Relaxed point defects in Li2Fe3Al3Ir8 (Pm-3m)

Each is one defect in a periodic cell, named by the atoms that it adds and removes. Nearby atoms may have rearranged, and its site needn't be the most stable one. Unless it was free, the lattice is the bulk crystal's, which may come from another functional.

One Fe vacancy (Al12Fe11Ir32Li8, net moment 45.5 μB), relaxed in r2SCAN:
63
Lattice="5.9387 -5.9387 -5.9387 5.9387 5.9387 -5.9387 5.9387 5.9387 5.9387" pbc="T T T"
Fe 8.936 0.017 -8.908
Ir 7.441 1.499 -7.437
Ir 10.43 1.5 -7.439
Ir 13.325 1.5 -7.439
Fe 8.936 2.969 -5.956
Fe 14.818 2.969 -5.956
Fe 8.88 -2.969 -5.921
Al 8.908 0 -5.939
Al 11.877 2.969 -5.936
Ir 7.431 1.5 -4.454
Ir 7.431 4.439 -4.454
Ir 4.491 -4.438 -4.438
Ir 7.387 -4.438 -4.438
Ir 4.491 -1.5 -4.438
Ir 7.387 -1.5 -4.438
Ir 10.375 -1.499 -4.44
Ir 10.385 1.484 -4.439
Ir 10.385 4.454 -4.439
Ir 13.37 4.454 -4.439
Li 3.004 -2.969 -2.969
Li 8.873 -2.969 -2.969
Fe 2.998 -0.017 -2.969
Al 5.939 0.003 -2.969
Fe 8.88 -0.017 -2.969
Li 2.969 2.969 -2.969
Fe 5.939 2.969 -2.969
Li 8.908 2.969 -2.969
Fe 11.877 2.969 -2.969
Al 5.939 5.936 -2.969
Fe 8.88 5.956 -2.969
Al 11.877 5.951 -2.969
Ir 1.503 -1.499 -1.499
Ir 4.491 -1.5 -1.5
Ir 7.387 -1.5 -1.5
Ir 10.375 -1.499 -1.499
Ir 4.447 1.5 -1.484
Ir 7.431 1.5 -1.484
Ir 10.385 1.484 -1.5
Ir 4.447 4.439 -1.484
Ir 7.431 4.439 -1.484
Ir 10.385 4.454 -1.5
Ir 13.37 4.454 -1.5
Ir 10.375 7.437 -1.499
Al 2.969 0 0
Li 5.939 0.011 0.011
Al 8.908 0 0
Al 5.939 2.969 0.012
Fe 8.936 2.969 0.017
Al 11.877 2.969 -0.003
Li 5.939 5.927 0.011
Al 8.908 5.939 0
Li 11.877 5.95 -0.011
Al 11.877 8.908 -0.012
Ir 4.436 1.499 1.499
Ir 7.441 1.499 1.499
Ir 7.441 4.44 1.499
Ir 7.431 7.423 1.5
Ir 10.385 7.439 1.484
Ir 10.385 10.377 1.484
Fe 5.939 2.969 2.969
Al 5.939 5.927 2.969
Ir 7.431 7.423 4.439
Li 5.939 5.927 5.927
